Relaxed structures: F-43m GaP(110) on Pbcn MgNb2O6(100)

4 cells of GaP(110) on 3 of MgNb2O6(100), with [001] along [010]; the film is strained by +4.6% and −2.1% in the plane and −1.1% along its normal. The learned potential PET-MAD placed the film on the substrate, for up to three pairs of terminations. DFT then relaxed up to 6 Å on each side of the interface, with the rest of the substrate held and the rest of the film rigid, and the same atoms of each slab alone.

The interface (40 Ga, 18 Mg, 36 Nb, 108 O and 40 P atoms), relaxed in r2SCAN+rVV10:
242
Lattice="0 5.6844 0 -15.043 0 0 0 0 53.76" pbc="T T F"
Mg -11.045 4.141 7.233
Mg -6.03 4.141 7.233
Mg -1.016 4.141 7.233
O -11.849 2.431 7.572
O -6.835 2.431 7.572
O -1.82 2.431 7.572
O -14.991 0.307 7.791
O -9.977 0.307 7.791
O -4.963 0.307 7.791
O -14.376 3.428 7.75
O -9.361 3.428 7.75
O -4.347 3.428 7.75
O -12.383 5.32 7.85
O -7.368 5.32 7.85
O -2.354 5.32 7.85
Nb -11.337 1.192 8.74
Nb -6.323 1.192 8.74
Nb -1.309 1.192 8.74
Nb -13.822 4.658 8.914
Nb -8.807 4.658 8.914
Nb -3.793 4.658 8.914
O -12.988 0.807 9.976
O -7.974 0.807 9.976
O -2.959 0.807 9.976
O -10.473 4.962 10.055
O -5.458 4.962 10.055
O -0.444 4.962 10.055
O -10.428 2.15 10.193
O -5.413 2.15 10.193
O -0.399 2.15 10.193
O -12.917 3.562 10.232
O -7.903 3.562 10.232
O -2.888 3.562 10.232
Nb -13.81 1.805 11.423
Nb -8.795 1.805 11.423
Nb -3.781 1.805 11.423
Nb -11.291 3.886 11.433
Nb -6.276 3.886 11.433
Nb -1.262 3.886 11.433
O -12.176 2.243 12.338
O -7.161 2.243 12.338
O -2.147 2.243 12.338
O -14.683 3.442 12.338
O -9.669 3.442 12.338
O -4.654 3.442 12.338
O -14.601 0.645 12.562
O -9.587 0.645 12.562
O -4.572 0.645 12.562
O -12.094 5.04 12.562
O -7.08 5.04 12.562
O -2.065 5.04 12.562
Mg -11.282 0.938 13.682
Mg -6.268 0.938 13.682
Mg -1.254 0.938 13.682
Mg -13.789 4.747 13.682
Mg -8.775 4.747 13.682
Mg -3.761 4.747 13.682
O -12.978 0.645 14.803
O -7.963 0.645 14.803
O -2.949 0.645 14.803
O -10.47 5.04 14.803
O -5.456 5.04 14.803
O -0.442 5.04 14.803
O -10.389 2.243 15.027
O -5.375 2.243 15.027
O -0.36 2.243 15.027
O -12.896 3.442 15.027
O -7.882 3.442 15.027
O -2.867 3.442 15.027
Nb -13.78 1.794 15.938
Nb -8.765 1.794 15.938
Nb -3.751 1.794 15.938
Nb -11.272 3.89 15.938
Nb -6.258 3.89 15.938
Nb -1.244 3.89 15.938
O -12.133 2.14 17.138
O -7.118 2.14 17.138
O -2.104 2.14 17.138
O -14.64 3.544 17.138
O -9.625 3.544 17.138
O -4.611 3.544 17.138
O -14.64 0.702 17.305
O -9.625 0.702 17.305
O -4.611 0.702 17.305
O -12.133 4.982 17.305
O -7.118 4.982 17.305
O -2.104 4.982 17.305
Nb -11.272 1.048 18.505
Nb -6.258 1.048 18.505
Nb -1.244 1.048 18.505
Nb -13.78 4.636 18.505
Nb -8.765 4.636 18.505
Nb -3.751 4.636 18.505
O -12.896 0.6 19.416
O -7.882 0.6 19.416
O -2.867 0.6 19.416
O -10.389 5.085 19.416
O -5.375 5.085 19.416
O -0.36 5.085 19.416
O -10.47 2.197 19.64
O -5.456 2.197 19.64
O -0.442 2.197 19.64
O -12.978 3.487 19.64
O -7.963 3.487 19.64
O -2.949 3.487 19.64
Mg -13.789 1.904 20.761
Mg -8.775 1.904 20.761
Mg -3.761 1.904 20.761
Mg -11.282 3.78 20.761
Mg -6.268 3.78 20.761
Mg -1.254 3.78 20.761
O -12.094 2.197 21.881
O -7.08 2.197 21.881
O -2.065 2.197 21.881
O -14.601 3.487 21.881
O -9.587 3.487 21.881
O -4.572 3.487 21.881
O -14.683 0.6 22.105
O -9.669 0.6 22.105
O -4.654 0.6 22.105
O -12.176 5.085 22.105
O -7.161 5.085 22.105
O -2.147 5.085 22.105
Nb -11.287 1.049 23.019
Nb -6.278 1.047 23.033
Nb -1.273 1.045 23.022
Nb -13.797 4.643 22.997
Nb -8.774 4.631 23.013
Nb -3.78 4.635 23.012
O -7.917 0.678 24.232
O -10.42 5 24.194
O -5.371 4.955 24.24
O -0.36 5.007 24.208
O -12.959 0.697 24.292
O -2.909 0.661 24.274
O -7.885 3.543 24.343
O -2.906 3.475 24.303
O -10.451 2.1 24.386
O -0.379 2.071 24.408
O -12.979 3.503 24.363
O -5.394 1.994 24.488
Nb -1.309 3.869 25.447
Nb -11.336 3.911 25.514
Nb -8.802 1.738 25.626
Nb -6.261 3.797 25.558
Nb -13.786 1.775 25.698
Nb -3.715 1.652 25.766
O -2.13 2.249 26.398
O -14.709 3.44 26.426
O -9.705 3.417 26.372
O -4.555 3.357 26.43
O -12.228 2.32 26.47
O -7.245 2.315 26.501
O -2.014 5.022 26.599
O -6.882 4.986 26.738
O -12.055 5.074 26.664
O -9.43 0.626 26.884
O -14.493 0.862 27.3
O -4.16 0.766 27.448
Mg -8.658 4.643 27.437
Mg -13.746 4.731 27.509
Mg -3.585 4.543 27.664
Ga -0.022 1.709 29.01
Ga -3.888 1.639 29.241
P -1.989 3.006 29.158
P -5.623 3.187 29.243
P -13.221 3.117 29.343
P -9.361 3.154 29.372
Ga -11.292 1.95 29.61
Ga -7.447 1.952 29.718
P -0.08 0.2 30.99
P -3.758 0.133 31.097
Ga -1.892 4.333 31.089
P -11.334 0.204 31.167
P -7.492 0.167 31.203
Ga -5.603 4.398 31.223
Ga -13.264 4.477 31.226
Ga -9.425 4.516 31.269
Ga -3.754 1.577 33.023
Ga -0.055 1.573 32.991
Ga -11.329 1.641 33.089
Ga -7.532 1.63 33.1
P -13.222 3.041 33.094
P -9.429 3.044 33.106
P -5.64 3.014 33.114
P -1.9 3.036 33.069
P -11.309 0.197 34.97
P -7.548 0.197 34.97
P -3.788 0.197 34.97
P -0.027 0.197 34.97
Ga -13.189 4.454 34.97
Ga -9.428 4.454 34.97
Ga -5.668 4.454 34.97
Ga -1.907 4.454 34.97
Ga -11.309 1.612 36.87
Ga -7.548 1.612 36.87
Ga -3.787 1.612 36.87
Ga -0.026 1.612 36.87
P -13.189 3.039 36.87
P -9.429 3.039 36.87
P -5.668 3.039 36.87
P -1.907 3.039 36.87
P -11.309 0.197 38.77
P -7.548 0.197 38.77
P -3.788 0.197 38.77
P -0.027 0.197 38.77
Ga -13.189 4.454 38.77
Ga -9.428 4.454 38.77
Ga -5.668 4.454 38.77
Ga -1.907 4.454 38.77
Ga -11.309 1.612 40.67
Ga -7.548 1.612 40.67
Ga -3.787 1.612 40.67
Ga -0.026 1.612 40.67
P -13.189 3.039 40.67
P -9.429 3.039 40.67
P -5.668 3.039 40.67
P -1.907 3.039 40.67
Ga -13.187 4.466 42.546
Ga -9.427 4.466 42.546
Ga -5.666 4.466 42.546
Ga -1.905 4.466 42.546
P -11.309 0.219 42.58
P -7.548 0.219 42.58
P -3.787 0.219 42.58
P -0.027 0.219 42.58
Ga -11.309 1.611 44.535
Ga -7.548 1.611 44.535
Ga -3.787 1.611 44.535
Ga -0.026 1.611 44.535
P -13.191 3.03 44.456
P -9.43 3.03 44.456
P -5.67 3.03 44.456
P -1.909 3.03 44.456
Ga -13.195 4.834 45.927
Ga -9.434 4.834 45.927
Ga -5.673 4.834 45.927
Ga -1.913 4.834 45.927
P -11.315 0.323 46.534
P -7.554 0.323 46.534
P -3.794 0.323 46.534
P -0.033 0.323 46.534

The strained slab of F-43m GaP(110) alone (40 Ga and 40 P atoms), relaxed in r2SCAN+rVV10:
80
Lattice="0 5.6844 0 -15.043 0 0 0 0 30.72" pbc="T T F"
P -13.196 3.188 6.646
P -9.435 3.188 6.646
P -5.674 3.188 6.645
P -1.913 3.187 6.647
Ga -11.317 2.016 7.253
Ga -7.556 2.016 7.254
Ga -3.796 2.015 7.253
Ga -0.033 2.014 7.254
Ga -13.192 4.473 8.647
Ga -9.433 4.473 8.648
Ga -5.672 4.473 8.647
Ga -1.911 4.473 8.648
P -11.313 0.21 8.724
P -7.553 0.209 8.724
P -3.792 0.209 8.724
P -0.032 0.209 8.725
Ga -11.317 1.643 10.636
Ga -7.557 1.642 10.635
Ga -3.797 1.643 10.635
Ga -0.035 1.643 10.636
P -13.198 3.079 10.601
P -9.437 3.079 10.601
P -5.677 3.079 10.601
P -1.916 3.078 10.601
P -11.321 0.213 12.511
P -7.561 0.213 12.511
P -3.8 0.213 12.511
P -0.039 0.213 12.511
Ga -13.201 4.47 12.511
Ga -9.441 4.47 12.511
Ga -5.68 4.47 12.511
Ga -1.919 4.47 12.511
Ga -11.321 1.628 14.411
Ga -7.56 1.628 14.411
Ga -3.799 1.628 14.411
Ga -0.039 1.628 14.411
P -13.202 3.055 14.411
P -9.441 3.055 14.411
P -5.68 3.055 14.411
P -1.919 3.055 14.411
P -11.321 0.213 16.311
P -7.561 0.213 16.311
P -3.8 0.213 16.311
P -0.039 0.213 16.311
Ga -13.201 4.47 16.311
Ga -9.441 4.47 16.311
Ga -5.68 4.47 16.311
Ga -1.919 4.47 16.311
Ga -11.321 1.628 18.211
Ga -7.56 1.628 18.211
Ga -3.799 1.628 18.211
Ga -0.039 1.628 18.211
P -13.202 3.055 18.211
P -9.441 3.055 18.211
P -5.68 3.055 18.211
P -1.919 3.055 18.211
P -11.321 0.235 20.12
P -7.56 0.235 20.12
P -3.8 0.235 20.12
P -0.039 0.235 20.12
Ga -13.2 4.481 20.087
Ga -9.439 4.481 20.087
Ga -5.678 4.481 20.087
Ga -1.917 4.481 20.087
P -13.203 3.046 21.996
P -9.443 3.046 21.996
P -5.682 3.046 21.996
P -1.921 3.046 21.996
Ga -11.321 1.626 22.075
Ga -7.56 1.626 22.075
Ga -3.799 1.626 22.075
Ga -0.039 1.626 22.075
Ga -13.207 4.85 23.468
Ga -9.446 4.85 23.468
Ga -5.686 4.85 23.468
Ga -1.925 4.85 23.468
P -11.328 0.339 24.075
P -7.567 0.339 24.075
P -3.806 0.339 24.075
P -0.045 0.339 24.075
